Relaxed point defects in ZrLu2O5 (C2/c)

Each is one defect in a periodic cell, named by the atoms that it adds and removes. Nearby atoms may have rearranged, and its site needn't be the most stable one. Unless it was free, the lattice is the bulk crystal's, which may come from another functional.

O in place of one Zr atom (Lu20O51Zr9, charge -5, atomic moments summing to 0.9 μB), relaxed in r2SCAN:
80
Lattice="-5.7057 8.2097 0.2574 8.8231 0 6.6143 8.2939 2.7366 -7.3866" pbc="T T T"
O 7.217 4.777 -6.942
O 4.169 6.39 -6.108
O 9.604 2.847 -5.747
Lu 3.465 8.625 -5.576
Lu 6.029 5.595 -5.432
O 1.652 9.794 -5.232
O 5.443 8.926 -4.822
O 5.271 3.671 -4.685
O 7.967 4.558 -4.193
O 2.257 7.249 -3.985
Zr 6.992 2.728 -3.932
Zr 7.062 8.237 -3.785
O 11.689 3.643 -3.723
Zr 1.29 5.439 -3.526
O 6.071 6.424 -3.361
O 0.287 9.08 -3.137
O 8.635 1.896 -2.882
O 8.708 7.408 -2.836
O 2.913 4.596 -2.553
Lu 13.596 2.784 -2.425
O 12.071 6.392 -2.331
Lu 10.438 2.75 -2.165
Lu 7.979 5.507 -2.208
O 6.422 3.809 -2.012
Lu 2.204 8.182 -1.998
Lu 10.463 8.45 -2
O 6.302 9.257 -2.022
Lu 4.769 5.408 -1.934
Lu 2.25 2.582 -1.821
O 0.649 6.494 -1.779
Lu -0.967 8.155 -1.64
O 4.288 2.015 -1.526
O 9.751 4.626 -1.452
O 4.032 7.339 -1.275
O 9.416 10.021 -1.332
O 12.35 3.681 -0.863
O 6.697 6.417 -0.621
Zr 11.432 5.569 -0.491
O 0.97 3.655 -0.421
O 1.028 9.123 -0.389
Zr 5.753 2.726 -0.314
O 10.369 1.809 -0.16
Zr 5.639 8.201 -0.247
O 10.292 7.239 -0.147
Zr -0.027 5.376 0.048
O 2.512 1.312 0.12
O 4.701 4.522 0.093
O -0.953 7.265 0.365
O 7.367 3.593 0.705
O 7.232 8.999 0.805
O 1.642 6.298 0.929
Lu 12.342 2.769 1.146
O 10.754 4.435 1.281
Lu 0.918 2.221 1.37
Lu 9.175 2.754 1.436
Lu 6.595 5.488 1.375
Lu 9.101 8.172 1.418
O 5.089 1.707 1.478
O 4.985 7.134 1.47
Lu 0.908 8.196 1.607
Lu 3.395 5.386 1.665
O -0.667 4.52 1.81
Lu -2.28 8.195 1.866
O 8.408 6.245 2.141
O 2.746 9.019 2.237
O 2.671 3.44 2.253
O 11.085 1.803 2.633
O 5.291 4.527 2.845
O -0.302 7.317 3.188
Zr 4.32 2.707 3.253
O 9.076 3.67 3.416
Zr 4.328 8.215 3.356
O 3.344 6.389 3.63
O 6.039 1.927 4.213
O 6.047 7.342 4.201
O 9.434 1.109 4.629
Lu 5.337 5.401 4.898
Lu 7.883 2.598 5.038
O 7.189 4.649 5.587
O 4.115 6.156 6.376

O in place of one Zr atom (Lu20O51Zr9, charge +1, atomic moments summing to 0.8 μB), loosely relaxed in r2SCAN:
80
Lattice="-5.7057 8.2097 0.2574 8.8231 0 6.6143 8.2939 2.7366 -7.3866" pbc="T T T"
O 4.228 6.432 -6.173
Lu 5.992 5.549 -5.392
Lu 3.433 8.299 -5.405
O 1.839 9.779 -5.246
O 5.351 3.595 -4.836
O 5.291 9.137 -4.849
O 7.985 4.528 -4.217
Zr 7.006 2.682 -3.915
O 2.323 7.213 -3.911
Zr 6.908 8.253 -3.839
O 11.749 3.644 -3.7
Zr 1.294 5.432 -3.473
O 5.925 6.439 -3.415
O 0.303 9.09 -3.18
O 8.645 1.911 -2.845
O 8.496 7.38 -2.84
O 2.881 4.554 -2.475
Lu 10.484 7.794 -2.48
Lu 13.616 2.703 -2.405
O 12.19 6.449 -2.254
Lu 7.889 5.42 -2.18
Lu 10.445 2.772 -2.141
O 6.333 3.779 -2.059
O 6.296 9.271 -2.052
Lu 4.716 5.422 -1.868
Lu 2.238 8.201 -1.908
Lu 2.266 2.597 -1.693
O 0.657 6.49 -1.739
O 9.817 4.757 -1.553
Lu -0.918 8.175 -1.647
O 10.002 9.889 -1.589
O 4.215 1.918 -1.321
O 4.033 7.345 -1.162
O -1.663 4.684 -0.997
O 11.174 10.27 -0.971
O 12.398 3.664 -0.879
O 6.671 6.389 -0.625
O 0.88 3.683 -0.359
Zr 11.43 5.477 -0.419
Zr 5.781 2.725 -0.309
Zr 5.699 8.2 -0.283
O 1.034 9.11 -0.333
O 10.421 7.297 -0.229
O 10.438 1.816 -0.12
Zr -0.046 5.49 0.054
O 4.714 4.496 0.161
O -0.965 2.082 0.406
O -0.972 7.316 0.415
O 2.052 1.273 0.551
O 7.429 3.597 0.638
O 7.381 9.06 0.63
O 1.629 6.286 1.013
Lu 12.353 2.715 1.162
O 10.79 4.434 1.299
Lu 9.19 2.74 1.424
Lu 6.676 5.456 1.374
Lu 9.148 8.164 1.385
O 5.08 1.735 1.538
O 5.087 7.174 1.537
Lu 0.943 2.696 1.63
Lu 3.471 5.485 1.649
Lu 0.942 8.214 1.688
O -0.707 4.469 1.808
Lu -2.265 8.305 1.834
O 8.469 6.272 2.137
O 2.77 9.044 2.398
O 2.655 3.699 2.624
O 11.132 1.798 2.729
O 5.45 4.519 2.948
O -0.287 7.274 3.244
Zr 4.436 2.701 3.3
Zr 4.462 8.194 3.271
O 9.071 3.661 3.405
O 3.457 6.368 3.684
O 6.056 1.835 4.293
O 6.014 7.402 4.374
O 9.429 1.152 4.7
Lu 7.859 2.758 4.924
Lu 5.352 5.44 4.889
O 3.791 6.493 6.392

Lu in place of one O atom (Lu21O49Zr10, charge +1), loosely relaxed in r2SCAN:
80
Lattice="-5.7057 8.2097 0.2574 8.8231 0 6.6143 8.2939 2.7366 -7.3866" pbc="T T T"
O 7.284 4.511 -6.975
O 4.394 6.457 -6.164
Lu 3.378 8.317 -5.366
Lu 6.051 5.31 -5.305
O 1.874 9.945 -5.348
O 5.282 9.137 -4.75
O 5.26 3.492 -4.625
O 7.951 4.497 -4.177
O 2.282 7.265 -3.891
Zr 6.971 2.668 -3.751
Zr 7.001 8.173 -3.737
O 11.725 3.684 -3.647
O 6.064 6.326 -3.347
O 0.292 9.091 -3.177
O 8.696 7.278 -2.941
O 2.943 10.08 -2.579
O 2.888 4.659 -2.532
Lu 13.668 2.682 -2.397
O 12.123 6.53 -2.283
Lu 10.463 8.134 -2.186
Lu 10.457 2.746 -2.132
Lu 7.942 5.419 -2.144
O 6.368 3.721 -1.998
O 6.275 9.268 -2.012
Lu 2.245 2.703 -1.935
Lu 4.754 5.429 -1.877
O 0.59 6.588 -1.914
Lu 2.229 8.176 -1.876
Lu -0.97 8.188 -1.607
O 9.842 4.711 -1.455
O 9.821 10.054 -1.495
O 4.056 1.904 -1.202
O 4.047 7.342 -1.213
O 12.456 3.696 -0.859
O 6.694 6.419 -0.643
Zr 11.497 5.506 -0.499
O 0.934 9.081 -0.35
O 1.032 3.551 -0.324
Zr 5.664 8.209 -0.268
Zr 5.706 2.711 -0.232
Zr 0.36 5.439 -0.229
O 10.409 1.835 -0.117
O 10.499 7.331 -0.106
O 4.734 4.527 0.123
Zr -5.667 8.202 0.245
O -1.068 7.181 0.408
O 7.371 3.579 0.668
O 7.336 9.043 0.674
Lu -2.327 5.346 0.811
O 1.752 6.355 0.913
O 1.637 0.847 1.003
Lu 12.324 2.717 1.123
O 10.823 4.469 1.264
Lu 6.657 5.486 1.331
Lu 9.162 2.766 1.419
Lu 9.121 8.217 1.395
O 5.032 7.179 1.515
O 5.073 1.694 1.557
Lu 0.931 2.721 1.714
Lu 3.508 5.436 1.666
Lu 0.921 8.187 1.685
O 8.494 6.27 1.999
Lu -2.232 8.318 1.992
O 8.425 0.869 2.092
O 2.771 3.543 2.379
O 11.058 1.825 2.652
O 5.387 4.513 2.834
Zr 10.131 5.464 2.991
O -0.326 7.271 3.217
Zr 4.436 2.724 3.35
Zr 4.376 8.241 3.26
O 9.146 3.668 3.458
O 3.441 6.388 3.693
O 6.061 7.444 4.175
O 6.074 1.857 4.284
Lu 5.331 5.539 4.731
O 9.465 1.018 4.829
Lu 7.877 2.699 4.987
O 7.22 4.697 5.455
O 4.339 6.408 6.581

Lu in place of one O atom (Lu21O49Zr10, charge +3), loosely relaxed in r2SCAN:
80
Lattice="-5.7057 8.2097 0.2574 8.8231 0 6.6143 8.2939 2.7366 -7.3866" pbc="T T T"
O 7.323 4.497 -6.986
O 4.399 6.497 -6.136
Lu 6.05 5.284 -5.365
O 1.879 9.937 -5.35
Lu 3.331 8.321 -5.243
O 5.342 9.059 -4.774
O 5.279 3.486 -4.659
O 7.94 4.509 -4.194
Zr 6.973 2.667 -3.755
O 2.256 7.255 -3.839
Zr 6.999 8.205 -3.658
O 11.731 3.666 -3.643
O 6.045 6.377 -3.447
O 0.295 9.087 -3.17
O 8.673 7.31 -2.935
O 2.975 10.052 -2.631
O 2.884 4.659 -2.523
Lu 13.695 2.722 -2.368
O 12.134 6.539 -2.29
Lu 7.948 5.407 -2.164
Lu 10.465 8.134 -2.174
Lu 10.459 2.752 -2.121
O 6.37 3.727 -2.018
O 6.321 9.278 -2.014
Lu 2.248 2.706 -1.923
Lu 4.76 5.444 -1.918
O 0.619 6.539 -1.834
Lu 2.23 8.188 -1.839
Lu -0.965 8.195 -1.626
O 9.853 4.731 -1.472
O 9.839 10.056 -1.493
O 4.046 1.88 -1.192
O 4.059 7.351 -1.225
O 12.477 3.728 -0.839
O 6.694 6.432 -0.688
Zr 11.488 5.519 -0.495
O 1.016 3.604 -0.318
O 0.914 9.065 -0.331
Zr 5.695 2.714 -0.245
Zr 0.348 5.476 -0.162
Zr 5.648 8.2 -0.231
O 10.409 1.834 -0.123
O 10.522 7.345 -0.074
O 4.728 4.534 0.084
Zr -5.655 8.187 0.243
O -1.09 7.105 0.404
O 7.378 3.569 0.633
Lu -2.509 5.427 0.696
O 7.324 9.043 0.669
O 1.738 6.366 0.921
O 1.656 0.81 1.025
Lu 12.322 2.717 1.124
O 10.818 4.478 1.266
Lu 6.677 5.477 1.282
Lu 9.162 2.771 1.413
Lu 9.092 8.214 1.399
O 5.043 7.169 1.521
O 5.065 1.68 1.557
Lu 3.516 5.427 1.643
Lu 0.945 2.683 1.7
Lu 0.934 8.223 1.724
O 8.476 6.277 2.041
Lu -2.205 8.303 2.009
O 8.437 0.877 2.103
O 2.765 3.543 2.374
O 11.066 1.829 2.665
O 5.397 4.485 2.773
Zr 10.121 5.441 2.996
O -0.315 7.264 3.242
Zr 4.415 2.702 3.339
Zr 4.386 8.261 3.266
O 9.132 3.666 3.461
O 3.446 6.381 3.689
O 6.055 7.435 4.196
O 6.077 1.885 4.284
Lu 5.292 5.516 4.59
O 9.474 1.014 4.842
Lu 7.887 2.698 4.985
O 7.193 4.708 5.54
O 4.378 6.374 6.595

Lu in place of one O atom (Lu21O49Zr10, charge +5), loosely relaxed in r2SCAN:
80
Lattice="-5.7057 8.2097 0.2574 8.8231 0 6.6143 8.2939 2.7366 -7.3866" pbc="T T T"
O 7.355 4.513 -6.956
O 4.424 6.536 -6.135
Lu 5.977 5.185 -5.392
O 1.867 9.948 -5.356
Lu 3.307 8.337 -5.188
O 5.422 8.958 -4.788
O 5.236 3.47 -4.621
O 7.907 4.543 -4.245
O 2.262 7.263 -3.827
Zr 6.982 2.667 -3.742
O 11.738 3.651 -3.624
O 6.055 6.405 -3.574
Zr 6.895 8.286 -3.426
O 0.291 9.108 -3.183
O 8.645 7.335 -3.011
O 3.011 10.06 -2.678
O 2.845 4.713 -2.469
Lu 13.709 2.767 -2.337
O 12.173 6.547 -2.301
Lu 7.957 5.43 -2.203
Lu 10.46 8.108 -2.215
Lu 10.439 2.805 -2.07
O 6.4 3.739 -2.028
Lu 4.774 5.457 -1.958
Lu 2.242 2.747 -1.895
O 0.627 6.604 -1.905
O 6.317 9.363 -1.896
Lu 2.25 8.216 -1.839
Lu -0.967 8.257 -1.646
O 9.873 4.805 -1.505
O 9.84 10.039 -1.506
O 4.085 7.376 -1.268
O 4.044 1.912 -1.184
O -1.595 4.655 -0.957
O 12.518 3.765 -0.797
O 6.682 6.49 -0.76
Zr 11.508 5.552 -0.498
Zr 0.351 5.529 -0.335
O 0.903 9.046 -0.328
Zr 5.705 2.719 -0.236
O 0.97 3.61 -0.234
O 10.37 1.852 -0.093
O 10.553 7.375 -0.069
Zr 5.585 8.204 -0.14
O 4.742 4.553 0.046
O -1.033 6.993 0.441
O 7.395 3.568 0.609
Lu -2.681 5.524 0.607
O 7.286 9.037 0.701
O 1.692 6.307 0.908
O 1.701 0.68 1.04
Lu 12.28 2.71 1.141
O 10.811 4.479 1.249
Lu 6.691 5.482 1.214
Lu 9.075 8.227 1.38
Lu 9.132 2.753 1.464
O 5.035 7.143 1.546
O 5.078 1.642 1.557
Lu 3.502 5.402 1.613
Lu 1.043 2.526 1.683
Lu 0.952 8.178 1.727
O 8.474 6.282 2.016
O 8.437 0.844 2.133
Lu -2.137 8.257 2.059
O 2.777 3.516 2.372
O 11.047 1.83 2.706
O 5.428 4.445 2.707
Zr 10.133 5.449 2.936
Zr 4.425 2.688 3.326
O -0.348 7.213 3.266
Zr 4.386 8.254 3.32
O 9.129 3.705 3.505
O 3.471 6.341 3.681
O 6.064 7.415 4.236
O 6.09 1.894 4.284
Lu 5.329 5.468 4.493
O 9.48 1.016 4.875
Lu 7.905 2.67 4.99
O 4.362 6.381 6.548
Zr 3.14 8.154 6.85

Lu in place of one O atom (Lu21O49Zr10, charge -1), loosely relaxed in r2SCAN:
80
Lattice="-5.7057 8.2097 0.2574 8.8231 0 6.6143 8.2939 2.7366 -7.3866" pbc="T T T"
O 7.336 4.609 -7.025
Lu 3.565 8.255 -5.65
Lu 6.076 5.468 -5.488
O 1.94 9.956 -5.262
Lu 9.446 2.83 -4.653
O 5.267 3.634 -4.728
O 5.225 9.169 -4.602
O 8.021 4.544 -4.223
O 2.334 7.287 -3.996
O 11.516 3.612 -3.773
Zr 6.946 8.247 -3.844
Zr 6.838 2.725 -3.713
Zr 1.334 5.484 -3.591
O 6.032 6.389 -3.449
O 0.31 9.056 -3.191
O 8.617 7.412 -2.882
O 8.627 1.966 -2.697
O 2.945 4.636 -2.589
Lu 13.685 2.685 -2.41
O 12.014 6.45 -2.343
Lu 7.949 5.497 -2.203
Lu 10.46 8.259 -2.178
O 6.338 3.825 -1.977
O 6.372 9.25 -1.992
Lu 2.262 2.701 -1.888
Lu 10.516 2.73 -1.938
Lu 4.764 5.465 -1.912
Lu 2.256 8.194 -1.947
O 0.671 6.514 -1.825
Lu -0.956 8.166 -1.708
O 9.748 4.659 -1.423
O 9.731 10.087 -1.381
O 4.114 1.878 -1.253
O 4.08 7.385 -1.221
O 12.386 3.643 -0.896
O 6.718 6.387 -0.619
Zr 11.432 5.502 -0.534
O 0.979 3.698 -0.45
O 1.018 9.137 -0.382
Zr 5.721 2.737 -0.24
O 10.451 7.285 -0.151
Zr 5.748 8.18 -0.244
Zr -0.009 5.473 -0.081
Zr 0.189 0.038 0.025
O 10.453 1.76 -0.015
O 4.714 4.544 0.105
O -0.968 7.269 0.278
O 13.117 6.325 0.359
O 7.362 3.573 0.728
O 7.365 9.035 0.741
O 1.648 6.308 0.916
Lu 12.339 2.738 1.147
O 10.785 4.442 1.262
Lu 9.172 2.765 1.45
Lu 6.661 5.483 1.41
Lu 9.223 8.238 1.376
O 5.089 1.705 1.515
O 5.069 7.167 1.514
Lu 0.899 2.914 1.565
Lu 3.476 5.492 1.629
Lu 0.987 8.209 1.627
O -0.758 4.529 1.737
Lu -2.115 8.235 1.757
O 8.464 0.858 2.117
O 8.499 6.318 2.062
O 2.716 3.629 2.347
O 11.131 1.811 2.701
O 5.348 4.495 2.869
O -0.331 7.316 3.159
Zr 4.314 2.687 3.274
Zr 4.429 8.206 3.306
O 9.132 3.682 3.423
O 3.396 6.416 3.626
O 6.078 7.298 4.189
O 5.992 1.886 4.266
O 9.527 1.028 4.805
Lu 7.867 2.669 4.944
Lu 5.337 5.39 4.872
O 7.178 4.613 5.58
O 4.037 6.282 6.314

Lu in place of one O atom (Lu21O49Zr10, charge -3, atomic moments summing to 1.5 μB), loosely relaxed in r2SCAN:
80
Lattice="-5.7057 8.2097 0.2574 8.8231 0 6.6143 8.2939 2.7366 -7.3866" pbc="T T T"
Zr 8.297 2.765 -7.312
O 7.181 4.505 -6.946
O 4.537 6.639 -6.363
Lu 3.446 8.283 -5.36
Lu 5.851 5.281 -5.263
O 1.98 9.886 -5.297
O 5.49 3.197 -4.887
O 5.343 9.118 -4.821
O 7.964 4.47 -4.103
O 2.55 7.135 -3.785
Zr 7.123 8.116 -3.842
Zr 7.038 2.67 -3.72
O 11.682 3.719 -3.629
Zr 1.4 5.449 -3.595
O 3.32 4.243 -3.337
O 5.981 6.273 -3.299
O 0.349 9.062 -3.153
O 8.766 7.206 -2.949
O 3.007 9.998 -2.571
Lu 13.647 2.685 -2.36
O 12.092 6.534 -2.277
Lu 10.461 2.775 -2.069
Lu 7.89 5.422 -2.091
Lu 10.471 8.125 -2.082
Lu 2.236 2.802 -2.031
O 6.314 3.718 -1.994
Lu 4.564 5.38 -1.96
O 0.512 6.689 -2.003
O 6.334 9.29 -1.971
Lu 2.256 8.13 -1.792
Lu -1.007 8.231 -1.622
O 9.794 4.712 -1.455
O 9.741 10.012 -1.373
O 4.145 7.36 -1.263
O 4.016 1.964 -1.207
O -1.488 4.752 -1.147
O 12.338 3.62 -0.875
Zr 0.681 5.37 -0.487
O 6.813 6.484 -0.53
Zr 11.515 5.479 -0.406
O 0.918 9.163 -0.36
O 0.994 3.367 -0.349
Zr 5.703 8.247 -0.284
Zr 5.664 2.751 -0.193
O 10.294 1.775 -0.117
O 10.512 7.331 0.001
O 4.7 4.579 0.107
O -1.115 7.374 0.409
O 1.998 6.57 0.485
O 7.317 3.634 0.716
O 7.253 9.105 0.804
Lu -1.962 5.376 0.875
O 1.547 0.88 1.106
O 10.533 4.415 1.174
Lu 12.278 2.89 1.272
Lu 9.088 2.715 1.431
Lu 6.684 5.569 1.421
Lu 9.076 8.318 1.405
O 5.063 1.727 1.579
O 5 7.164 1.555
Lu 0.834 8.064 1.601
Lu 3.463 5.454 1.662
Lu 3.415 0.162 1.761
Lu 0.767 2.875 1.775
O 8.525 6.36 2.073
O 2.765 3.519 2.322
O 2.617 8.994 2.382
O 10.967 1.75 2.629
O 5.369 4.556 2.885
O -0.327 7.397 3.274
Zr 4.307 8.206 3.3
Zr 4.391 2.749 3.378
O 9.133 3.638 3.467
O 3.381 6.337 3.717
O 6.013 7.402 4.229
O 6.021 1.931 4.381
O 9.412 0.98 4.858
Lu 5.322 5.486 4.858
Lu 7.88 2.688 5.046
O 4.208 6.452 6.531

Lu in place of one O atom (Lu21O49Zr10, charge +2, atomic moments summing to 0.8 μB), loosely relaxed in r2SCAN:
80
Lattice="-5.7057 8.2097 0.2574 8.8231 0 6.6143 8.2939 2.7366 -7.3866" pbc="T T T"
O 7.298 4.504 -6.979
O 4.409 6.474 -6.159
Lu 6.038 5.275 -5.332
Lu 3.369 8.315 -5.322
O 1.886 9.939 -5.349
O 5.319 9.093 -4.758
O 5.267 3.473 -4.639
O 7.938 4.503 -4.184
O 2.274 7.263 -3.881
Zr 6.977 2.66 -3.751
Zr 6.994 8.186 -3.662
O 11.732 3.672 -3.645
O 6.045 6.351 -3.4
O 0.296 9.087 -3.178
O 8.676 7.288 -2.937
O 2.961 10.069 -2.6
O 2.886 4.662 -2.532
Lu 13.686 2.711 -2.381
O 12.119 6.533 -2.288
Lu 10.459 8.131 -2.187
Lu 10.46 2.751 -2.125
Lu 7.94 5.402 -2.145
O 6.367 3.724 -2.01
O 6.301 9.277 -2.005
Lu 2.246 2.708 -1.93
Lu 4.753 5.435 -1.892
O 0.602 6.574 -1.891
Lu 2.229 8.179 -1.865
Lu -0.971 8.194 -1.62
O 9.848 4.721 -1.465
O 9.83 10.052 -1.489
O 4.052 1.898 -1.201
O 4.056 7.35 -1.225
O 12.47 3.715 -0.846
O 6.692 6.425 -0.663
Zr 11.494 5.514 -0.497
O 1.02 3.568 -0.32
O 0.929 9.078 -0.344
Zr 5.7 2.711 -0.238
Zr 0.361 5.461 -0.21
Zr 5.651 8.201 -0.239
O 10.409 1.834 -0.119
O 10.512 7.338 -0.1
O 4.728 4.53 0.107
Zr -5.657 8.193 0.242
O -1.073 7.169 0.406
O 7.372 3.579 0.65
O 7.327 9.04 0.675
Lu -2.349 5.375 0.767
O 1.75 6.365 0.921
O 1.64 0.833 1.021
Lu 12.316 2.714 1.124
O 10.82 4.475 1.261
Lu 6.663 5.48 1.315
Lu 9.158 2.77 1.417
Lu 9.112 8.217 1.391
O 5.033 7.173 1.518
O 5.065 1.689 1.557
Lu 0.933 2.704 1.709
Lu 3.508 5.432 1.66
Lu 0.926 8.202 1.702
O 8.489 6.273 2.007
Lu -2.224 8.312 1.997
O 8.428 0.875 2.097
O 2.76 3.544 2.383
O 11.057 1.828 2.658
O 5.384 4.504 2.812
Zr 10.124 5.458 2.993
O -0.315 7.252 3.239
Zr 4.424 2.717 3.344
Zr 4.376 8.251 3.265
O 9.139 3.669 3.457
O 3.437 6.388 3.695
O 6.055 7.44 4.18
O 6.075 1.873 4.28
Lu 5.305 5.531 4.682
O 9.469 1.015 4.838
Lu 7.88 2.702 4.983
O 7.193 4.704 5.467
O 4.375 6.401 6.595

Lu in place of one O atom (Lu21O49Zr10, charge +4, atomic moments summing to 0.4 μB), loosely relaxed in r2SCAN:
80
Lattice="-5.7057 8.2097 0.2574 8.8231 0 6.6143 8.2939 2.7366 -7.3866" pbc="T T T"
O 7.343 4.506 -6.974
O 4.405 6.505 -6.127
Lu 6.023 5.242 -5.372
O 1.878 9.944 -5.354
Lu 3.31 8.322 -5.217
O 5.365 9.023 -4.773
O 5.269 3.476 -4.657
O 7.922 4.529 -4.217
O 2.255 7.258 -3.829
Zr 6.98 2.665 -3.75
O 11.737 3.658 -3.639
O 6.038 6.392 -3.496
Zr 6.937 8.253 -3.547
O 0.296 9.096 -3.173
O 8.653 7.327 -2.96
O 2.992 10.059 -2.65
O 2.876 4.674 -2.514
Lu 13.708 2.744 -2.357
O 12.152 6.543 -2.294
Lu 7.951 5.419 -2.179
Lu 10.461 8.119 -2.195
Lu 10.452 2.783 -2.1
O 6.379 3.732 -2.025
O 6.326 9.309 -1.965
Lu 2.25 2.723 -1.912
Lu 4.764 5.449 -1.932
O 0.636 6.56 -1.857
Lu 2.238 8.203 -1.838
Lu -0.963 8.219 -1.633
O 9.859 4.766 -1.488
O 9.849 10.05 -1.5
O 4.044 1.885 -1.182
O 4.065 7.358 -1.234
O -1.617 4.689 -1.036
O 12.487 3.741 -0.831
O 6.686 6.454 -0.714
Zr 11.495 5.534 -0.499
O 0.993 3.611 -0.294
O 0.909 9.054 -0.327
Zr 5.7 2.716 -0.243
Zr 0.335 5.505 -0.241
Zr 5.619 8.197 -0.183
O 10.396 1.841 -0.114
O 10.536 7.361 -0.074
O 4.73 4.538 0.068
O -1.072 7.056 0.417
O 7.385 3.568 0.621
Lu -2.585 5.451 0.669
O 7.306 9.04 0.684
O 1.705 6.33 0.928
O 1.672 0.771 1.033
Lu 12.304 2.717 1.129
O 10.812 4.478 1.253
Lu 6.684 5.475 1.256
Lu 9.15 2.761 1.431
Lu 9.085 8.219 1.393
O 5.038 7.157 1.533
O 5.071 1.664 1.557
Lu 3.509 5.416 1.63
Lu 0.983 2.626 1.687
Lu 0.945 8.205 1.727
O 8.475 6.279 2.035
Lu -2.181 8.289 2.022
O 8.44 0.862 2.116
O 2.769 3.533 2.374
O 11.06 1.83 2.681
O 5.41 4.467 2.745
Zr 10.132 5.44 2.967
O -0.334 7.244 3.246
Zr 4.418 2.697 3.334
Zr 4.388 8.259 3.291
O 9.131 3.681 3.474
O 3.458 6.365 3.688
O 6.063 7.428 4.206
O 6.084 1.888 4.279
Lu 5.312 5.497 4.549
O 9.479 1.015 4.856
Lu 7.896 2.685 4.982
O 4.404 6.375 6.59
Zr 3.163 8.175 6.852

Lu in place of one O atom (Lu21O49Zr10, charge -2, atomic moments summing to 0.7 μB), loosely relaxed in r2SCAN:
80
Lattice="-5.7057 8.2097 0.2574 8.8231 0 6.6143 8.2939 2.7366 -7.3866" pbc="T T T"
O 7.318 4.632 -7.035
Lu 3.566 8.253 -5.655
Lu 6.082 5.486 -5.488
O 1.952 9.896 -5.27
O 5.285 3.64 -4.752
Lu 9.463 2.813 -4.668
O 5.232 9.149 -4.59
O 8.04 4.575 -4.212
O 2.343 7.27 -3.995
Zr 6.951 8.25 -3.833
Zr 6.85 2.725 -3.73
O 11.547 3.551 -3.696
Zr 1.334 5.48 -3.595
O 6.036 6.384 -3.439
O 0.321 9.044 -3.189
O 8.61 7.412 -2.858
O 8.642 1.945 -2.703
O 2.948 4.634 -2.589
Lu 13.664 2.72 -2.429
O 11.988 6.454 -2.345
Lu 7.958 5.493 -2.198
Lu 10.452 8.271 -2.176
O 6.354 3.831 -1.981
Lu 2.258 8.182 -1.955
O 6.374 9.24 -1.977
Lu 2.262 2.704 -1.88
Lu 10.515 2.715 -1.925
Lu 4.772 5.457 -1.911
O 0.664 6.506 -1.83
Lu -0.958 8.165 -1.71
O 9.743 4.639 -1.413
O 9.687 10.08 -1.382
O 4.133 1.896 -1.288
O 4.082 7.378 -1.218
O 12.381 3.633 -0.877
Zr 11.439 5.503 -0.564
O 6.715 6.384 -0.614
O 0.98 3.709 -0.444
O 1.031 9.132 -0.397
Zr 5.734 2.73 -0.248
O 10.434 7.267 -0.153
Zr 5.754 8.177 -0.238
Zr -0.019 5.479 -0.069
Zr 0.161 0.031 0.014
O 10.455 1.752 -0.001
O 4.712 4.541 0.103
O -0.955 7.285 0.283
O 13.116 6.313 0.354
O 7.377 3.585 0.715
O 7.359 9.03 0.764
O 1.653 6.318 0.892
Lu 12.345 2.744 1.157
O 10.784 4.439 1.265
Lu 6.658 5.48 1.412
Lu 9.227 8.236 1.373
O 5.135 1.699 1.493
Lu 9.176 2.77 1.451
O 5.075 7.179 1.523
Lu 0.91 2.895 1.568
Lu 3.478 5.513 1.628
Lu 0.985 8.215 1.619
O -0.74 4.537 1.738
Lu -2.102 8.238 1.802
O 8.47 0.862 2.112
O 8.496 6.315 2.07
O 2.654 3.725 2.398
O 11.135 1.816 2.711
O 5.329 4.522 2.843
Zr 4.259 2.67 3.215
O -0.31 7.316 3.158
Zr 4.427 8.212 3.317
O 9.127 3.684 3.424
O 3.382 6.441 3.624
O 5.986 1.907 4.243
O 6.069 7.297 4.202
O 9.527 1.048 4.8
Lu 7.85 2.673 4.939
Lu 5.316 5.363 4.853
O 7.172 4.624 5.576
O 4.028 6.261 6.307

Lu in place of one O atom (Lu21O49Zr10, charge -4, atomic moments summing to 0.8 μB), loosely relaxed in r2SCAN:
80
Lattice="-5.7057 8.2097 0.2574 8.8231 0 6.6143 8.2939 2.7366 -7.3866" pbc="T T T"
Zr 8.281 2.774 -7.32
O 7.17 4.499 -6.956
O 4.55 6.659 -6.363
Lu 3.445 8.302 -5.381
Lu 5.881 5.296 -5.275
O 1.966 9.903 -5.298
O 5.487 3.248 -4.859
O 5.344 9.121 -4.82
O 7.973 4.472 -4.114
O 2.402 7.254 -3.865
Zr 7.132 8.127 -3.821
Zr 7.036 2.663 -3.715
O 11.687 3.716 -3.607
Zr 1.394 5.423 -3.513
O 3.298 4.237 -3.319
O 5.982 6.281 -3.316
O 0.298 9.105 -3.135
O 8.773 7.21 -2.909
O 2.99 10.007 -2.535
Lu 13.649 2.698 -2.357
O 12.089 6.529 -2.273
Lu 10.462 2.75 -2.063
Lu 7.891 5.415 -2.096
Lu 10.483 8.136 -2.075
Lu 2.218 2.779 -2.039
O 6.308 3.726 -1.996
Lu 4.552 5.389 -1.952
O 0.491 6.723 -1.97
O 6.363 9.294 -1.966
Lu 2.266 8.08 -1.774
Lu -1.017 8.239 -1.606
O 9.787 4.684 -1.443
O 9.752 10.033 -1.401
O 4.212 7.404 -1.319
O 4.003 1.973 -1.197
O 12.361 3.626 -0.861
Zr 0.749 5.377 -0.507
O 6.828 6.465 -0.526
O 0.987 3.34 -0.363
Zr 11.497 5.474 -0.384
O 0.906 9.174 -0.362
Zr 5.747 8.24 -0.267
Zr 5.653 2.747 -0.197
O 10.342 1.766 -0.111
O 10.506 7.329 -0.012
O 4.696 4.585 0.112
O 2.052 6.677 0.446
O -1.136 7.398 0.43
O 7.31 3.624 0.7
O 7.314 9.088 0.809
Lu -1.939 5.396 0.861
O 1.549 0.874 1.097
O 10.55 4.392 1.179
Lu 12.293 2.879 1.284
Lu 9.087 2.717 1.403
Lu 6.666 5.544 1.421
O 5.006 7.156 1.543
Lu 9.112 8.233 1.477
O 5.053 1.735 1.583
Lu 3.431 5.461 1.646
Lu 0.836 8.066 1.593
Lu 3.41 0.172 1.78
Lu 0.783 2.885 1.758
O 8.484 6.307 2.119
O 2.775 3.499 2.314
O 2.628 8.983 2.36
O 10.996 1.718 2.622
O 5.362 4.551 2.894
O -0.325 7.394 3.274
Zr 4.305 8.204 3.294
Zr 4.39 2.755 3.382
O 9.101 3.528 3.414
O 3.378 6.332 3.701
O 6.005 7.397 4.24
O 6.027 1.926 4.361
O 9.408 0.961 4.849
Lu 5.323 5.484 4.86
Lu 7.877 2.703 5.028
O 7.311 4.74 5.447
O 4.174 6.447 6.51
